Relaxed structures from a DFT study of Na on In's site in InP (F-43m)

They can include metastable forms and reference structures, such as a clean host or a free molecule. Learned potentials proposed many of the starting structures, and made any amorphous part.

A periodic cell (In127NaP128, charge -1, net moment 1 μB), relaxed in HSE06:
256
Lattice="-11.8044 11.8044 11.8044 11.8044 -11.8044 11.8044 11.8044 11.8044 -11.8044" pbc="T T T"
In 8.793 11.734 -8.793
P 10.347 10.301 -7.378
P 7.35 13.284 -7.351
In 8.859 8.847 -5.903
In 5.881 11.797 -5.881
P 7.383 4.428 -4.43
P 13.28 4.414 -4.415
P 4.43 7.383 -4.431
P 10.331 7.372 -4.423
P 7.38 10.326 -4.427
P 4.416 13.284 -4.416
In 2.958 5.897 -2.958
In 8.854 5.901 -2.95
In 14.755 5.9 -2.951
In 5.904 8.853 -2.951
In 11.807 8.855 -2.957
In 8.852 11.804 -2.952
In 11.802 2.943 -2.944
In 2.943 11.803 -2.943
In 5.897 14.76 -2.945
In 2.936 17.727 -2.936
P 1.481 1.511 -1.482
P 7.37 1.474 -1.475
P 13.282 1.471 -1.472
P 10.328 4.424 -1.473
P 16.231 4.424 -1.478
P 4.458 4.455 -1.48
P 1.476 7.37 -1.477
P 7.391 7.389 -1.476
P 13.279 7.378 -1.476
P 4.426 10.328 -1.475
P 10.333 10.332 -1.478
P 1.472 13.285 -1.473
P 7.377 13.28 -1.476
P 4.423 16.237 -1.477
P 1.471 19.205 -1.471
In 2.963 2.936 -0.067
In 5.88 -0.001 -0.001
In 11.802 0 0.001
In 17.717 0.002 0.002
In 8.845 2.948 -0.002
In 14.756 2.952 0
In -0.002 5.891 0.002
In 5.919 5.914 -0.001
In 11.803 5.903 0
In 2.949 8.848 -0.003
In 8.861 8.86 0.002
In -0.001 11.807 0.001
In 5.901 11.805 0.002
In 2.949 14.764 0.002
In 0.001 17.729 -0.001
Na -0.125 0.125 0.125
P 1.481 -1.481 1.511
P 7.37 -1.475 1.474
P 13.282 -1.473 1.471
P 4.413 1.476 1.476
P 10.325 1.474 1.474
P 16.231 1.474 1.474
P 1.503 4.427 1.457
P 7.378 4.425 1.477
P 13.28 4.427 1.476
P -1.474 7.378 1.474
P 4.432 7.381 1.473
P 10.331 7.379 1.478
P 1.472 10.326 1.471
P 7.38 10.332 1.476
P -1.474 13.283 1.474
P 4.425 13.282 1.473
P 1.475 16.238 1.474
P -1.476 19.195 1.476
P -1.739 1.738 1.739
In 11.802 -2.945 2.943
In 2.963 -0.067 2.937
In 8.845 -0.003 2.948
In 5.892 2.939 2.939
In 11.802 2.947 2.947
In 2.957 5.901 2.946
In 8.852 5.898 2.95
In -2.948 11.806 2.947
In 2.944 11.806 2.943
In 0.002 14.763 2.948
In -2.939 17.717 2.939
In 0.067 20.646 2.937
In 14.756 0 2.952
In 0.07 3.011 3.011
In 17.697 2.952 2.952
In -2.952 5.911 2.952
In 14.749 5.907 2.956
In 0 8.853 2.952
In 5.903 8.854 2.95
In 11.802 8.855 2.96
In 8.856 11.802 2.959
In 5.906 14.754 2.952
In 2.958 17.71 2.953
P 7.383 -4.43 4.428
P 13.28 -4.415 4.414
P 10.328 -1.473 4.424
P 16.231 -1.478 4.424
P 1.503 1.457 4.427
P 7.378 1.477 4.425
P 13.28 1.476 4.427
P 4.428 4.424 4.424
P 10.331 4.422 4.422
P 16.228 4.43 4.43
P -4.43 7.38 4.43
P 1.478 7.378 4.424
P 7.376 7.374 4.422
P 13.281 7.381 4.433
P -1.476 10.328 4.427
P 4.415 10.329 4.414
P 10.33 10.329 4.434
P -4.422 13.278 4.422
P 1.472 13.281 4.424
P 7.379 13.281 4.426
P -1.477 16.231 4.425
P 4.43 16.226 4.428
P -4.424 19.18 4.424
P 4.458 -1.481 4.455
P -1.48 4.454 4.454
P 1.48 19.151 4.455
In 2.958 -2.958 5.897
In 8.854 -2.95 5.901
In 14.755 -2.951 5.9
In -0.002 0.002 5.891
In 5.919 -0.001 5.914
In 11.803 0 5.903
In 2.957 2.945 5.902
In 8.852 2.95 5.898
In -2.952 2.952 5.911
In 14.749 2.956 5.907
In -5.91 5.91 5.91
In 0.007 5.923 5.923
In 5.901 5.899 5.899
In 11.8 5.9 5.9
In 8.851 8.846 5.905
In -2.956 8.859 5.907
In 2.951 8.853 5.9
In -5.901 11.809 5.9
In -0.001 11.806 5.903
In 5.89 11.803 5.885
In -2.95 14.756 5.898
In 2.95 14.754 5.901
In -5.899 17.707 5.899
In 0.001 17.69 5.914
P 7.349 10.324 7.346
P 4.43 -4.431 7.383
P 10.331 -4.423 7.372
P 1.476 -1.477 7.37
P 7.391 -1.476 7.389
P 13.279 -1.476 7.378
P -1.474 1.474 7.378
P 4.432 1.473 7.381
P 10.331 1.478 7.379
P -4.43 4.43 7.38
P 1.478 4.424 7.378
P 7.376 4.422 7.374
P 13.281 4.433 7.381
P -7.383 7.382 7.383
P -1.48 7.388 7.389
P 4.421 7.374 7.374
P 10.331 7.368 7.368
P -4.433 10.328 7.381
P 1.476 10.33 7.378
P -7.369 13.277 7.368
P -1.478 13.278 7.379
P 4.423 13.278 7.372
In 8.859 -5.903 8.847
In 2.949 -0.003 8.848
In 8.851 5.905 8.846
In 5.907 8.846 8.846
In 8.868 11.738 8.842
In 5.903 14.75 8.847
In -5.906 14.757 8.846
In 5.904 -2.951 8.853
In 11.807 -2.957 8.855
In 8.861 0.002 8.86
In 0 2.952 8.853
In 5.903 2.95 8.854
In 11.802 2.96 8.855
In -2.956 5.907 8.859
In 2.951 5.9 8.854
In -5.923 8.868 8.868
In 0.001 8.861 8.861
In 11.753 8.882 8.882
In -2.96 11.806 8.855
In 2.956 11.802 8.855
In -8.883 11.856 8.882
P 10.347 -7.378 10.301
P 7.38 -4.427 10.327
P 4.426 -1.475 10.328
P 10.333 -1.478 10.332
P 1.472 1.471 10.326
P 7.38 1.476 10.332
P -1.476 4.427 10.329
P 4.415 4.414 10.329
P 10.33 4.434 10.329
P 7.349 7.346 10.324
P -4.433 7.381 10.328
P 1.476 7.378 10.33
P -7.401 10.333 10.333
P -1.481 10.332 10.332
P 4.434 10.328 10.328
P 10.293 10.323 10.323
P 7.378 13.261 10.301
In 8.793 -8.793 11.734
In 8.868 8.842 11.738
In 5.881 -5.881 11.797
In 8.852 -2.952 11.805
In 2.943 -2.943 11.803
In -0.001 0 11.807
In 5.901 0.002 11.805
In -2.948 2.947 11.807
In 2.944 2.943 11.806
In 8.856 2.959 11.802
In -5.901 5.9 11.809
In -0.001 5.903 11.806
In 5.89 5.885 11.803
In -2.96 8.855 11.806
In 2.956 8.855 11.802
In -8.882 8.882 11.856
P 7.351 -7.351 13.284
P 4.416 -4.416 13.284
P 1.472 -1.473 13.285
P 7.377 -1.476 13.28
P -1.474 1.474 13.283
P 4.425 1.473 13.283
P -4.422 4.422 13.278
P 1.472 4.424 13.281
P 7.379 4.426 13.282
P -7.368 7.368 13.278
P -1.478 7.379 13.278
P 4.423 7.372 13.278
P 7.377 10.301 13.261
In 5.903 8.847 14.75
In 5.897 -2.945 14.76
In 2.949 0.002 14.764
In 0.002 2.948 14.763
In 5.906 2.952 14.754
In -2.95 5.898 14.756
In 2.95 5.901 14.755
In -5.906 8.846 14.757
P 4.423 -1.477 16.237
P 1.475 1.474 16.238
P -1.477 4.425 16.231
P 4.43 4.428 16.226
In 2.936 -2.936 17.728
In 0.001 -0.001 17.729
In -2.939 2.939 17.717
In 2.958 2.953 17.71
In -5.899 5.899 17.707
In 0.001 5.914 17.69
P 1.471 -1.471 19.206
P -1.476 1.476 19.195
P -4.424 4.424 19.181
P 1.48 4.455 19.151
In 0.067 2.936 20.646

A periodic cell (In127NaP128, charge -2), relaxed in HSE06:
256
Lattice="-11.8044 11.8044 11.8044 11.8044 -11.8044 11.8044 11.8044 11.8044 -11.8044" pbc="T T T"
In 11.803 8.853 -8.853
P 13.277 7.376 -7.375
P 10.326 10.33 -7.379
In 5.905 5.9 -5.899
In 11.806 5.9 -5.892
In 8.855 8.849 -5.899
In 5.895 11.798 -5.896
In 8.842 14.752 -5.904
P 7.378 4.428 -4.424
P 13.278 4.426 -4.417
P 4.429 7.372 -4.423
P 10.327 7.376 -4.424
P 7.382 10.325 -4.423
P 4.455 13.279 -4.397
P 7.374 16.232 -4.428
In 11.807 8.867 -2.965
In 2.956 11.798 -2.957
In 11.803 2.951 -2.922
In 2.953 5.9 -2.947
In 8.865 5.889 -2.934
In 14.76 5.908 -2.945
In 5.907 8.847 -2.945
In 8.855 11.801 -2.947
In 5.915 14.752 -2.937
P 1.477 1.477 -1.474
P 13.28 1.475 -1.457
P 19.179 1.474 -1.474
P 4.428 4.428 -1.474
P 10.327 4.427 -1.457
P 16.259 4.427 -1.504
P 1.475 7.364 -1.462
P 7.38 7.374 -1.472
P 13.28 7.407 -1.504
P 4.429 10.325 -1.47
P 10.327 10.326 -1.474
P 7.39 13.28 -1.462
P 4.425 16.232 -1.478
P 1.476 19.181 -1.478
In 0 0.009 0.009
In 11.75 0.005 0.005
In 17.689 0.013 0.013
In 2.96 2.948 0.002
In 8.857 2.897 0.005
In 14.749 3.005 0.005
In 20.647 2.954 0.002
In -0.001 5.893 0.009
In 5.918 5.889 0.013
In 11.857 5.897 0.005
In 2.953 8.849 0.003
In 8.865 8.836 0.013
In 5.905 11.801 0.003
In 11.806 11.794 0.002
In 2.948 14.752 -0.01
In 5.897 17.704 -0.003
In 2.948 20.653 -0.003
P 10.278 1.425 1.426
P 13.329 4.476 1.426
P 1.477 -1.474 1.477
P 13.28 -1.457 1.475
P 19.179 -1.475 1.475
P -1.481 1.48 1.48
P 4.436 1.476 1.476
P 16.212 1.475 1.475
P 1.48 4.422 1.48
P 7.395 4.427 1.475
P 19.171 4.426 1.476
P -1.478 7.376 1.477
P 4.428 7.377 1.475
P 10.327 7.359 1.475
P 1.473 10.33 1.474
P 7.378 10.326 1.475
P 13.278 10.319 1.476
P -1.472 13.284 1.471
P 4.424 13.281 1.474
P 1.47 16.227 1.471
P -1.475 19.181 1.474
P 4.412 19.168 1.475
In 2.96 0.002 2.948
In 8.857 0.005 2.898
In 14.749 5.897 2.898
In 11.803 -2.922 2.951
In 14.75 0.005 3.005
In 20.647 0.002 2.954
In -0.001 2.951 2.951
In 5.93 2.951 2.951
Na 11.803 2.951 2.952
In 17.676 2.951 2.951
In 2.96 5.9 2.954
In 8.857 5.897 3.005
In 11.803 8.824 2.951
In -0.001 8.853 2.951
In 5.887 8.867 2.955
In -2.943 11.813 2.952
In 2.941 11.813 2.951
In 8.854 11.794 2.954
In -0.001 14.755 2.951
In 5.901 14.755 2.951
In -2.943 17.698 2.951
In 2.941 17.698 2.952
P 7.378 -4.424 4.428
P 13.278 -4.417 4.426
P 4.428 -1.475 4.428
P 10.327 -1.457 4.427
P 16.259 -1.505 4.428
P 1.48 1.48 4.423
P 7.395 1.475 4.427
P 19.171 1.476 4.426
P -1.481 4.422 4.423
P 4.436 4.426 4.426
P 16.212 4.427 4.427
P -4.43 7.376 4.428
P 1.477 7.376 4.425
P 7.348 7.407 4.428
P 13.28 7.359 4.427
P -1.475 10.33 4.429
P 4.412 10.342 4.427
P 10.329 10.319 4.426
P -4.426 13.281 4.429
P 1.47 13.284 4.432
P 7.378 13.278 4.425
P -1.472 16.227 4.432
P 4.424 16.229 4.429
P -4.414 19.169 4.427
P 13.329 1.425 4.477
P 10.278 4.477 4.477
In 5.905 -5.899 5.9
In 11.806 -5.892 5.9
In 2.953 -2.947 5.9
In 8.865 -2.934 5.889
In 14.76 -2.945 5.908
In -0.001 0.009 5.894
In 5.918 0.013 5.889
In 11.857 0.005 5.897
In 14.749 2.897 5.897
In 2.96 2.954 5.9
In 8.857 3.005 5.897
In 0 5.893 5.894
In 5.907 5.908 5.908
In 11.75 5.897 5.897
In 17.689 5.889 5.889
In -2.955 8.849 5.9
In 8.846 8.847 5.908
In 14.742 8.836 5.889
In 2.948 8.857 5.905
In -0.004 11.806 5.912
In 5.897 11.807 5.905
In 11.801 11.794 5.9
In -2.95 14.752 5.912
In 2.948 14.758 5.912
P 13.277 -7.376 7.377
P 4.429 -4.423 7.373
P 10.327 -4.424 7.377
P 1.475 -1.462 7.365
P 7.38 -1.472 7.374
P 13.28 -1.505 7.407
P -1.478 1.477 7.377
P 4.428 1.474 7.377
P 10.327 1.475 7.359
P 1.477 4.425 7.377
P 7.348 4.427 7.407
P 13.28 4.427 7.359
P -1.477 7.364 7.365
P 4.421 7.381 7.382
P 10.327 7.407 7.407
P 16.226 7.374 7.374
P -4.431 10.325 7.373
P 1.476 10.33 7.38
P 7.373 10.334 7.382
P 13.28 10.326 7.377
P -1.476 13.28 7.388
P 4.425 13.279 7.38
In 8.855 -5.899 8.849
In 5.907 -2.945 8.847
In 2.953 0.002 8.849
In 8.865 0.013 8.836
In 11.803 2.951 8.824
In -2.955 5.9 8.849
In 8.847 5.908 8.847
In 14.742 5.889 8.836
In -5.909 8.847 8.847
In -0.004 8.839 8.839
In -5.917 14.752 8.839
In 5.915 14.759 8.839
In 11.803 -8.853 8.853
In 11.807 -2.965 8.868
In -0.001 2.951 8.853
In 5.887 2.954 8.868
In 2.948 5.905 8.857
In 5.895 8.859 8.86
In 11.8 8.867 8.868
In -2.958 11.798 8.859
In 2.937 11.817 8.87
In 8.849 11.807 8.857
P 10.326 -7.379 10.33
P 7.382 -4.423 10.325
P 4.429 -1.471 10.325
P 10.327 -1.475 10.326
P 1.473 1.473 10.33
P 7.378 1.474 10.326
P 13.278 1.476 10.319
P -1.475 4.429 10.33
P 4.412 4.427 10.342
P 10.329 4.426 10.319
P -4.431 7.372 10.325
P 1.476 7.38 10.33
P 7.373 7.381 10.334
P -7.384 10.325 10.325
P -1.477 10.3 10.3
P 4.422 10.332 10.333
P 10.328 10.342 10.342
P -4.457 13.279 10.3
In 5.895 -5.897 11.799
In 2.956 -2.957 11.799
In 8.855 -2.947 11.801
In 5.905 0.002 11.801
In 11.806 0.002 11.795
In -2.943 2.951 11.813
In 2.941 2.95 11.813
In 8.854 2.954 11.795
In -0.004 5.912 11.807
In 5.897 5.905 11.807
In 11.801 5.9 11.795
In -2.958 8.859 11.799
In 2.937 8.87 11.817
In 8.849 8.857 11.807
In -5.897 11.798 11.799
P 4.455 -4.398 13.279
P 7.39 -1.462 13.28
P -1.472 1.47 13.284
P 4.425 1.473 13.282
P -4.426 4.429 13.282
P 1.47 4.431 13.284
P 7.378 4.425 13.278
P -1.476 7.387 13.281
P 4.425 7.38 13.279
P -4.457 10.299 13.279
In 8.843 -5.904 14.753
In 5.916 -2.937 14.752
In 2.948 -0.01 14.753
In -0.001 2.951 14.756
In 5.901 2.951 14.756
In -2.95 5.912 14.753
In 2.948 5.912 14.759
In -5.917 8.839 14.752
In 5.915 8.839 14.759
P 4.425 -1.478 16.232
P 1.47 1.47 16.227
P -1.472 4.431 16.227
P 4.425 4.429 16.23
In 5.897 -0.003 17.704
In -2.943 2.951 17.698
In 2.941 2.951 17.698
P -1.475 1.473 19.181
P 4.412 1.475 19.169
P -4.414 4.427 19.169
In 2.948 -0.003 20.654

A periodic cell (In127NaP128, charge -1, net moment 1 μB), relaxed in DD-r2SCAN (10.3% exact exchange):
256
Lattice="-11.784 11.784 11.784 11.784 -11.784 11.784 11.784 11.784 -11.784" pbc="T T T"
In 8.781 11.714 -8.781
P 10.329 10.283 -7.365
P 7.338 13.26 -7.339
In 8.843 8.831 -5.893
In 5.871 11.776 -5.872
P 13.257 4.405 -4.408
P 4.423 7.369 -4.423
P 10.313 7.359 -4.415
P 7.367 10.308 -4.419
P 4.408 13.26 -4.409
In 2.953 5.886 -2.953
In 11.786 8.839 -2.952
In 11.782 2.937 -2.939
In 8.838 5.89 -2.945
In 14.73 5.89 -2.947
In 5.894 8.837 -2.946
In 2.938 11.782 -2.938
In 8.837 11.784 -2.947
In 5.887 14.734 -2.941
In 2.931 17.697 -2.931
P 1.477 1.507 -1.477
P 7.357 1.471 -1.473
P 13.26 1.468 -1.47
P 4.45 4.447 -1.478
P 10.31 4.416 -1.47
P 16.203 4.416 -1.476
P 1.474 7.357 -1.474
P 7.378 7.376 -1.473
P 13.256 7.365 -1.474
P 4.418 10.31 -1.472
P 10.315 10.314 -1.476
P 1.47 13.261 -1.47
P 7.364 13.257 -1.474
P 4.416 16.209 -1.475
P 1.468 19.172 -1.469
In 2.957 2.93 -0.066
In 5.87 -0.001 -0.001
In 11.782 0 0
In 17.687 0.001 0.001
In 8.83 2.942 -0.003
In 14.731 2.947 0
In -0.002 5.88 0.001
In 5.909 5.904 -0.001
In 11.782 5.892 0
In 2.944 8.832 -0.003
In 8.846 8.844 0.002
In -0.001 11.786 0
In 5.891 11.784 0.001
In 2.944 14.738 0.001
In 0 17.698 -0.001
Na -0.13 0.129 0.13
P 1.477 -1.478 1.507
P 7.357 -1.473 1.472
P 13.26 -1.47 1.468
P 4.406 1.473 1.473
P 10.307 1.471 1.471
P 16.203 1.471 1.471
P 1.5 4.419 1.455
P 7.365 4.417 1.475
P 13.257 4.419 1.473
P -1.472 7.364 1.471
P 4.424 7.368 1.471
P 10.313 7.366 1.476
P 1.47 10.308 1.468
P 7.368 10.314 1.474
P -1.471 13.26 1.471
P 4.418 13.259 1.471
P 1.473 16.21 1.472
P -1.474 19.162 1.473
P -1.729 1.728 1.729
In 11.782 -2.94 2.937
In 2.957 -0.066 2.931
In 8.83 -0.003 2.942
In 14.731 0 2.947
In 5.881 2.934 2.934
In 11.782 2.942 2.942
In 17.668 2.946 2.946
In -2.946 5.899 2.946
In 2.953 5.891 2.94
In 8.837 5.888 2.945
In 0 8.837 2.947
In 5.894 8.839 2.945
In -2.942 11.786 2.942
In 2.939 11.786 2.937
In 0.002 14.737 2.942
In 5.896 14.729 2.946
In -2.934 17.686 2.934
In 2.953 17.679 2.947
In 0.066 20.611 2.931
In 0.069 3.003 3.003
In 14.724 5.896 2.95
In 11.782 8.839 2.955
In 8.841 11.781 2.954
P 13.257 -4.408 4.406
P 4.45 -1.478 4.447
P 10.31 -1.47 4.416
P 16.203 -1.476 4.417
P 1.5 1.454 4.419
P 7.365 1.474 4.417
P 13.257 1.473 4.419
P -1.476 4.445 4.445
P 4.421 4.416 4.416
P 10.313 4.414 4.414
P 16.201 4.421 4.422
P -4.422 7.367 4.422
P 1.475 7.365 4.417
P 7.364 7.361 4.414
P 13.258 7.368 4.425
P -1.474 10.31 4.419
P 4.407 10.311 4.406
P 10.312 10.311 4.426
P -4.415 13.254 4.414
P 1.47 13.257 4.416
P 7.366 13.258 4.418
P -1.475 16.202 4.417
P 4.422 16.198 4.42
P -4.417 19.147 4.416
P 1.477 19.117 4.447
In 2.953 -2.953 5.886
In 8.838 -2.945 5.89
In 14.73 -2.947 5.89
In -0.002 0.001 5.881
In 5.909 -0.001 5.904
In 11.782 0 5.892
In -2.946 2.946 5.9
In 2.953 2.94 5.891
In 8.837 2.945 5.888
In 14.724 2.95 5.896
In -5.899 5.899 5.899
In 0.007 5.912 5.912
In 5.892 5.889 5.889
In 11.78 5.89 5.89
In -2.951 8.843 5.896
In 2.947 8.838 5.89
In 8.836 8.83 5.896
In -5.891 11.788 5.89
In 0 11.785 5.892
In 5.88 11.783 5.875
In -2.945 14.73 5.888
In 2.945 14.729 5.89
In -5.889 17.676 5.889
In 0.001 17.659 5.904
P 7.336 10.306 7.334
P 4.423 -4.423 7.37
P 10.313 -4.416 7.359
P 1.474 -1.475 7.357
P 7.378 -1.473 7.376
P 13.256 -1.474 7.365
P -1.472 1.471 7.364
P 4.424 1.471 7.369
P 10.313 1.475 7.366
P -4.422 4.421 7.367
P 1.475 4.416 7.365
P 7.364 4.414 7.362
P 13.258 4.425 7.368
P -7.37 7.369 7.369
P -1.477 7.375 7.375
P 4.414 7.361 7.361
P 10.314 7.356 7.356
P -4.425 10.309 7.368
P 1.474 10.311 7.365
P -7.357 13.253 7.356
P -1.476 13.254 7.366
P 4.415 13.255 7.359
P -4.414 16.204 7.361
In 8.843 -5.893 8.831
In 11.786 -2.952 8.839
In 5.894 -2.946 8.837
In 2.944 -0.003 8.832
In 8.846 0.002 8.845
In 0 2.947 8.837
In 5.894 2.945 8.839
In 11.782 2.954 8.839
In -2.951 5.896 8.843
In 2.947 5.89 8.838
In 8.836 5.895 8.831
In 0.001 8.845 8.846
In 5.898 8.831 8.831
In 8.853 11.718 8.827
In -2.955 11.785 8.839
In 2.952 11.781 8.839
In -5.896 14.731 8.831
In 5.893 14.724 8.831
In -5.913 8.852 8.853
In 11.734 8.868 8.868
In -8.869 11.834 8.868
P 10.329 -7.365 10.283
P 7.367 -4.419 10.308
P 4.418 -1.473 10.31
P 10.315 -1.476 10.314
P 1.47 1.468 10.308
P 7.368 1.473 10.314
P -1.474 4.419 10.31
P 4.407 4.405 10.311
P 10.312 4.426 10.311
P 7.336 7.333 10.306
P -4.425 7.368 10.309
P 1.474 7.365 10.312
P -7.388 10.315 10.315
P -1.478 10.313 10.314
P 4.427 10.309 10.31
P 10.277 10.307 10.307
P 7.365 13.238 10.283
In 8.781 -8.781 11.714
In 8.853 8.827 11.718
In 5.871 -5.872 11.776
In 2.938 -2.939 11.783
In 8.837 -2.947 11.784
In -0.001 0 11.786
In 5.891 0.001 11.784
In -2.942 2.942 11.786
In 2.939 2.937 11.786
In 8.841 2.953 11.781
In -5.891 5.89 11.788
In 0 5.892 11.785
In 5.88 5.875 11.783
In -2.955 8.839 11.785
In 2.952 8.839 11.781
In -8.869 8.868 11.834
P 7.365 10.283 13.239
P 7.338 -7.339 13.26
P 4.408 -4.409 13.261
P 1.47 -1.471 13.262
P 7.364 -1.474 13.257
P -1.471 1.471 13.26
P 4.418 1.47 13.26
P -4.415 4.414 13.254
P 1.47 4.416 13.258
P 7.366 4.418 13.259
P -7.357 7.356 13.254
P -1.476 7.366 13.255
P 4.415 7.359 13.255
In 5.887 -2.941 14.734
In 2.944 0.001 14.739
In 0.002 2.942 14.738
In 5.896 2.946 14.729
In -2.945 5.888 14.73
In 2.945 5.89 14.729
In -5.896 8.83 14.731
In 5.893 8.831 14.724
P 4.416 -1.475 16.209
P 1.473 1.471 16.21
P -1.475 4.417 16.202
P 4.422 4.42 16.198
P -4.414 7.361 16.204
In 2.931 -2.932 17.697
In 0 -0.001 17.698
In -2.934 2.934 17.686
In 2.953 2.947 17.68
In -5.889 5.888 17.676
In 0.001 5.904 17.659
P -4.417 4.416 19.147
P 1.477 4.447 19.118
P 1.468 -1.469 19.172
P -1.474 1.473 19.162
In 0.066 2.93 20.611
